Relaxed structures: Hf3InN

In Hf3InN, one In atom in 6 was replaced by Si, Sn or Pb. All runs used one cell of 30 atoms, in which the atoms and the lattice relaxed.

Hf3InN (Cmcm), relaxed in PBEsol:
{"group": "Cmcm", "cell": {"a": 3.299, "b": 11.673, "c": 9.013}, "sites": [["Hf", "4c", 0, 0.0336, 0.25], ["Hf", "8f", 0, 0.3779, 0.0357], ["In", "4c", 0, 0.2531, 0.75], ["N", "4a", 0, 0, 0]]}

Hf3InN (Cmcm), relaxed in HSE06:
{"group": "Cmcm", "cell": {"a": 3.317, "b": 11.791, "c": 9.091}, "sites": [["Hf", "4c", 0, 0.0338, 0.25], ["Hf", "8f", 0, 0.3786, 0.0349], ["In", "4c", 0, 0.2531, 0.75], ["N", "4a", 0, 0, 0]]}

Hf3InN (Cmcm), relaxed in HSE12s:
{"group": "Cmcm", "cell": {"a": 3.317, "b": 11.803, "c": 9.089}, "sites": [["Hf", "4c", 0, 0.0337, 0.25], ["Hf", "8f", 0, 0.3787, 0.0348], ["In", "4c", 0, 0.2532, 0.75], ["N", "4a", 0, 0, 0]]}

Si substituting for In in Hf3InN (Cmcm), 1 in 6, relaxed in r2SCAN:
{"group": "Amm2", "cell": {"a": 8.949, "b": 10.038, "c": 11.586}, "sites": [["Hf", "2a", 0, 0, 0.3743], ["Hf", "2b", 0.5, 0, 0.3011], ["Hf", "4c", 0.22, 0, 0.7029], ["Hf", "4c", 0.2861, 0, 0.9517], ["Hf", "4d", 0, 0.1652, 0.8674], ["Hf", "4e", 0.5, 0.1637, 0.7867], ["Hf", "8f", 0.2112, 0.1655, 0.2135], ["Hf", "8f", 0.2982, 0.1651, 0.4618], ["In", "2a", 0, 0, 0.0797], ["In", "4d", 0, 0.1702, 0.581], ["In", "4e", 0.5, 0.1556, 0.087], ["N", "4c", 0.2512, 0, 0.3369], ["N", "8f", 0.2514, 0.1676, 0.8325], ["Si", "2b", 0.5, 0, 0.5867]]}

Si substituting for In in Hf3InN (Cmcm), 1 in 6, relaxed in PBEsol:
{"group": "Amm2", "cell": {"a": 8.901, "b": 9.959, "c": 11.52}, "sites": [["Hf", "2a", 0, 0, 0.3734], ["Hf", "2b", 0.5, 0, 0.301], ["Hf", "4c", 0.22, 0, 0.7039], ["Hf", "4c", 0.286, 0, 0.9523], ["Hf", "4d", 0, 0.1657, 0.867], ["Hf", "4e", 0.5, 0.1641, 0.7877], ["Hf", "8f", 0.2113, 0.1653, 0.2134], ["Hf", "8f", 0.2976, 0.1651, 0.461], ["In", "2a", 0, 0, 0.0795], ["In", "4d", 0, 0.1697, 0.581], ["In", "4e", 0.5, 0.1566, 0.0869], ["N", "4c", 0.251, 0, 0.3368], ["N", "8f", 0.2516, 0.1675, 0.8326], ["Si", "2b", 0.5, 0, 0.5868]]}

Si substituting for In in Hf3InN (Cmcm), 1 in 6, relaxed in HSE06:
{"group": "Amm2", "cell": {"a": 8.956, "b": 10.028, "c": 11.63}, "sites": [["Hf", "2a", 0, 0, 0.3745], ["Hf", "2b", 0.5, 0, 0.3008], ["Hf", "4c", 0.2199, 0, 0.7037], ["Hf", "4c", 0.2862, 0, 0.951], ["Hf", "4d", 0, 0.1651, 0.8673], ["Hf", "4e", 0.5, 0.164, 0.7867], ["Hf", "8f", 0.2113, 0.1655, 0.2142], ["Hf", "8f", 0.2978, 0.1653, 0.461], ["In", "2a", 0, 0, 0.0794], ["In", "4d", 0, 0.1706, 0.5809], ["In", "4e", 0.5, 0.1554, 0.0871], ["N", "4c", 0.2515, 0, 0.3371], ["N", "8f", 0.2515, 0.1676, 0.8324], ["Si", "2b", 0.5, 0, 0.587]]}

Si substituting for In in Hf3InN (Cmcm), 1 in 6, relaxed in HSE12s:
{"group": "Amm2", "cell": {"a": 8.954, "b": 10.025, "c": 11.645}, "sites": [["Hf", "2a", 0, 0, 0.3744], ["Hf", "2b", 0.5, 0, 0.3008], ["Hf", "4c", 0.2199, 0, 0.7038], ["Hf", "4c", 0.2862, 0, 0.9508], ["Hf", "4d", 0, 0.1652, 0.8671], ["Hf", "4e", 0.5, 0.1641, 0.787], ["Hf", "8f", 0.2114, 0.1655, 0.2144], ["Hf", "8f", 0.2977, 0.1652, 0.4609], ["In", "2a", 0, 0, 0.0793], ["In", "4d", 0, 0.1706, 0.5808], ["In", "4e", 0.5, 0.1555, 0.0872], ["N", "4c", 0.2515, 0, 0.3371], ["N", "8f", 0.2515, 0.1676, 0.8324], ["Si", "2b", 0.5, 0, 0.5872]]}

Sn substituting for In in Hf3InN (Cmcm), 1 in 6, relaxed in r2SCAN:
{"group": "Amm2", "cell": {"a": 9.027, "b": 10.004, "c": 11.74}, "sites": [["Hf", "2a", 0, 0, 0.3701], ["Hf", "2b", 0.5, 0, 0.2997], ["Hf", "4c", 0.2134, 0, 0.7097], ["Hf", "4c", 0.2856, 0, 0.9541], ["Hf", "4d", 0, 0.1664, 0.8678], ["Hf", "4e", 0.5, 0.1676, 0.7966], ["Hf", "8f", 0.2127, 0.1659, 0.212], ["Hf", "8f", 0.2881, 0.1677, 0.4564], ["In", "2a", 0, 0, 0.0798], ["In", "4d", 0, 0.1683, 0.5802], ["In", "4e", 0.5, 0.1616, 0.0867], ["N", "4c", 0.2502, 0, 0.3346], ["N", "8f", 0.25, 0.1667, 0.8327], ["Sn", "2b", 0.5, 0, 0.5869]]}

Sn substituting for In in Hf3InN (Cmcm), 1 in 6, relaxed in PBEsol:
{"group": "Amm2", "cell": {"a": 8.977, "b": 9.923, "c": 11.676}, "sites": [["Hf", "2a", 0, 0, 0.3692], ["Hf", "2b", 0.5, 0, 0.2998], ["Hf", "4c", 0.2137, 0, 0.7101], ["Hf", "4c", 0.2855, 0, 0.9543], ["Hf", "4d", 0, 0.1665, 0.8674], ["Hf", "4e", 0.5, 0.1675, 0.7975], ["Hf", "8f", 0.2128, 0.166, 0.212], ["Hf", "8f", 0.2878, 0.1676, 0.456], ["In", "2a", 0, 0, 0.0797], ["In", "4d", 0, 0.1679, 0.5801], ["In", "4e", 0.5, 0.1623, 0.0867], ["N", "4c", 0.2501, 0, 0.3343], ["N", "8f", 0.25, 0.1666, 0.8328], ["Sn", "2b", 0.5, 0, 0.587]]}

Sn substituting for In in Hf3InN (Cmcm), 1 in 6, relaxed in HSE06:
{"group": "Amm2", "cell": {"a": 9.039, "b": 9.987, "c": 11.79}, "sites": [["Hf", "2a", 0, 0, 0.3701], ["Hf", "2b", 0.5, 0, 0.2995], ["Hf", "4c", 0.214, 0, 0.7104], ["Hf", "4c", 0.2854, 0, 0.9533], ["Hf", "4d", 0, 0.1665, 0.8677], ["Hf", "4e", 0.5, 0.1677, 0.7966], ["Hf", "8f", 0.213, 0.1658, 0.2128], ["Hf", "8f", 0.2878, 0.1676, 0.4556], ["In", "2a", 0, 0, 0.0796], ["In", "4d", 0, 0.1684, 0.5802], ["In", "4e", 0.5, 0.1616, 0.0868], ["N", "4c", 0.2502, 0, 0.3346], ["N", "8f", 0.2501, 0.1667, 0.8327], ["Sn", "2b", 0.5, 0, 0.5871]]}

Sn substituting for In in Hf3InN (Cmcm), 1 in 6, relaxed in HSE12s:
{"group": "Amm2", "cell": {"a": 9.04, "b": 9.984, "c": 11.799}, "sites": [["Hf", "2a", 0, 0, 0.3698], ["Hf", "2b", 0.5, 0, 0.2996], ["Hf", "4c", 0.2142, 0, 0.7105], ["Hf", "4c", 0.2852, 0, 0.9532], ["Hf", "4d", 0, 0.1664, 0.8675], ["Hf", "4e", 0.5, 0.1676, 0.7968], ["Hf", "8f", 0.2132, 0.1658, 0.2129], ["Hf", "8f", 0.2876, 0.1676, 0.4555], ["In", "2a", 0, 0, 0.0796], ["In", "4d", 0, 0.1683, 0.5801], ["In", "4e", 0.5, 0.1618, 0.0869], ["N", "4c", 0.2502, 0, 0.3346], ["N", "8f", 0.2501, 0.1667, 0.8327], ["Sn", "2b", 0.5, 0, 0.5872]]}

Pb substituting for In in Hf3InN (Cmcm), 1 in 6, relaxed in r2SCAN:
{"group": "Amm2", "cell": {"a": 9.031, "b": 10.005, "c": 11.79}, "sites": [["Hf", "2a", 0, 0, 0.3695], ["Hf", "2b", 0.5, 0, 0.2984], ["Hf", "4c", 0.2111, 0, 0.7115], ["Hf", "4c", 0.2859, 0, 0.9542], ["Hf", "4d", 0, 0.1666, 0.8681], ["Hf", "4e", 0.5, 0.1691, 0.7987], ["Hf", "8f", 0.2126, 0.1659, 0.2119], ["Hf", "8f", 0.2864, 0.1685, 0.455], ["In", "2a", 0, 0, 0.0795], ["In", "4d", 0, 0.1678, 0.5798], ["In", "4e", 0.5, 0.1622, 0.0867], ["N", "4c", 0.2503, 0, 0.3342], ["N", "8f", 0.2498, 0.1665, 0.8327], ["Pb", "2b", 0.5, 0, 0.5878]]}

Pb substituting for In in Hf3InN (Cmcm), 1 in 6, relaxed in PBEsol:
{"group": "Amm2", "cell": {"a": 8.982, "b": 9.921, "c": 11.729}, "sites": [["Hf", "2a", 0, 0, 0.3687], ["Hf", "2b", 0.5, 0, 0.2988], ["Hf", "4c", 0.2113, 0, 0.7118], ["Hf", "4c", 0.2858, 0, 0.9544], ["Hf", "4d", 0, 0.1667, 0.8676], ["Hf", "4e", 0.5, 0.169, 0.7996], ["Hf", "8f", 0.2126, 0.166, 0.2119], ["Hf", "8f", 0.2862, 0.1682, 0.4547], ["In", "2a", 0, 0, 0.0795], ["In", "4d", 0, 0.1675, 0.5796], ["In", "4e", 0.5, 0.1628, 0.0868], ["N", "4c", 0.2502, 0, 0.334], ["N", "8f", 0.2497, 0.1665, 0.8327], ["Pb", "2b", 0.5, 0, 0.588]]}

Pb substituting for In in Hf3InN (Cmcm), 1 in 6, relaxed in HSE06:
{"group": "Amm2", "cell": {"a": 9.044, "b": 9.987, "c": 11.838}, "sites": [["Hf", "2a", 0, 0, 0.3697], ["Hf", "2b", 0.5, 0, 0.2984], ["Hf", "4c", 0.2117, 0, 0.7122], ["Hf", "4c", 0.2857, 0, 0.9534], ["Hf", "4d", 0, 0.1668, 0.868], ["Hf", "4e", 0.5, 0.1692, 0.7985], ["Hf", "8f", 0.2128, 0.1658, 0.2127], ["Hf", "8f", 0.2863, 0.1683, 0.4543], ["In", "2a", 0, 0, 0.0793], ["In", "4d", 0, 0.1678, 0.5798], ["In", "4e", 0.5, 0.1621, 0.0868], ["N", "4c", 0.2504, 0, 0.3343], ["N", "8f", 0.2498, 0.1665, 0.8326], ["Pb", "2b", 0.5, 0, 0.588]]}

Pb substituting for In in Hf3InN (Cmcm), 1 in 6, relaxed in HSE12s:
{"group": "Amm2", "cell": {"a": 9.045, "b": 9.985, "c": 11.846}, "sites": [["Hf", "2a", 0, 0, 0.3694], ["Hf", "2b", 0.5, 0, 0.2986], ["Hf", "4c", 0.212, 0, 0.7122], ["Hf", "4c", 0.2855, 0, 0.9533], ["Hf", "4d", 0, 0.1667, 0.8678], ["Hf", "4e", 0.5, 0.1691, 0.7987], ["Hf", "8f", 0.213, 0.1658, 0.2127], ["Hf", "8f", 0.2861, 0.1683, 0.4542], ["In", "2a", 0, 0, 0.0793], ["In", "4d", 0, 0.1678, 0.5798], ["In", "4e", 0.5, 0.1621, 0.0869], ["N", "4c", 0.2504, 0, 0.3343], ["N", "8f", 0.2498, 0.1665, 0.8327], ["Pb", "2b", 0.5, 0, 0.5879]]}
